Relaxed crystal structures

Na (Im-3m), relaxed in r2SCAN:
{"group": "Im-3m", "cell": {"a": 4.224}, "sites": [["Na", "2a", 0, 0, 0]]}

NaSn (I41/acd), relaxed in r2SCAN:
{"group": "I4_1/acd", "origin": 2, "cell": {"a": 10.444, "c": 17.42}, "sites": [["Na", "16e", 0.8744, 0, 0.25], ["Na", "16f", 0.3724, 0.6224, 0.125], ["Sn", "32g", 0.0703, 0.1253, 0.9356]]}

CsNaAu2 (I-42d), relaxed in r2SCAN:
{"group": "I-42d", "cell": {"a": 8.587, "c": 7.518}, "sites": [["Na", "4a", 0, 0, 0], ["Cs", "4b", 0, 0, 0.5], ["Au", "8d", 0.1899, 0.25, 0.125]]}

CsNaSn2 (I41/acd), relaxed in r2SCAN:
{"group": "I4_1/acd", "origin": 2, "cell": {"a": 10.408, "c": 27.582}, "sites": [["Cs", "16e", 0.8805, 0, 0.25], ["Na", "16f", 0.3364, 0.5864, 0.125], ["Sn", "32g", 0.0521, 0.1205, 0.9143]]}

CsNaSn2 (P21/c), relaxed in r2SCAN:
{"group": "P2_1/c", "cell": {"a": 9.853, "b": 14.689, "c": 12.298, "beta": 129.22}, "sites": [["Cs", "4e", 0.3947, 0.0308, 0.6317], ["Cs", "4e", 0.4198, 0.3301, 0.548], ["Na", "4e", 0.0434, 0.9102, 0.1139], ["Na", "4e", 0.9673, 0.3078, 0.0688], ["Sn", "4e", 0.1647, 0.1109, 0.2449], ["Sn", "4e", 0.7729, 0.1121, 0.0207], ["Sn", "4e", 0.9434, 0.2057, 0.2926], ["Sn", "4e", 0.9235, 0.009, 0.2759]]}

RbNaSn2 (P21/c), relaxed in r2SCAN:
{"group": "P2_1/c", "cell": {"a": 9.674, "b": 14.567, "c": 12.223, "beta": 130.61}, "sites": [["Rb", "4e", 0.4031, 0.0285, 0.6325], ["Rb", "4e", 0.4143, 0.3323, 0.5246], ["Na", "4e", 0.0385, 0.9147, 0.1151], ["Na", "4e", 0.9605, 0.3106, 0.0547], ["Sn", "4e", 0.174, 0.1142, 0.2544], ["Sn", "4e", 0.7699, 0.1076, 0.014], ["Sn", "4e", 0.93, 0.214, 0.2778], ["Sn", "4e", 0.923, 0.0146, 0.2838]]}

CsNaSn2 (P21/c), no spin, relaxed in r2SCAN:
{"group": "P2_1/c", "cell": {"a": 9.053, "b": 10.405, "c": 14.455, "beta": 111.65}, "sites": [["Cs", "4e", 0.3449, 0.2029, 0.4648], ["Cs", "4e", 0.4957, 0.0191, 0.223], ["Na", "4e", -0.0544, 0.1016, 0.9005], ["Na", "4e", 0.9503, 0.0357, 0.3045], ["Sn", "4e", 0.0744, 0.2217, 0.15], ["Sn", "4e", 0.7571, 0.0893, 0.0543], ["Sn", "4e", -0.2202, 0.3155, 0.176], ["Sn", "4e", -0.184, 0.3463, -0.0166]]}

CsNaSn2 (P21/c), relaxed in r2SCAN:
{"group": "P2_1/c", "cell": {"a": 9.06, "b": 10.408, "c": 14.442, "beta": 111.66}, "sites": [["Cs", "4e", 0.3448, 0.2027, 0.4646], ["Cs", "4e", 0.4955, 0.0185, 0.2228], ["Na", "4e", 0.9461, 0.1016, 0.9007], ["Na", "4e", 0.9503, 0.0357, 0.3049], ["Sn", "4e", 0.0738, 0.2217, 0.1495], ["Sn", "4e", 0.7569, 0.089, 0.0544], ["Sn", "4e", 0.78, 0.3152, 0.1762], ["Sn", "4e", 0.8143, 0.3456, 0.983]]}

CsNaSn2 (Pbca), relaxed in r2SCAN:
{"group": "Pbca", "cell": {"a": 16.843, "b": 10.487, "c": 14.495}, "sites": [["Cs", "8c", 0.1662, 0.2118, 0.3967], ["Cs", "8c", 0.2501, 0.0368, 0.1353], ["Na", "8c", 0.9663, 0.0999, 0.9096], ["Na", "8c", 0.9766, 0.0284, 0.3153], ["Sn", "8c", 0.0377, 0.2164, 0.1447], ["Sn", "8c", 0.8819, 0.0845, 0.1082], ["Sn", "8c", 0.8839, 0.3074, 0.2261], ["Sn", "8c", 0.9165, 0.3431, 0.0297]]}

CsNaSn2 (C2/c), relaxed in r2SCAN:
{"group": "C2/c", "cell": {"a": 14.782, "b": 7.405, "c": 11.923, "beta": 96.02}, "sites": [["Cs", "8f", 0.21, 0.0531, 0.3933], ["Na", "8f", 0.04, 0.2884, 0.0919], ["Sn", "8f", 0.0506, 0.155, 0.6499], ["Sn", "8f", 0.0931, 0.4278, 0.8212]]}
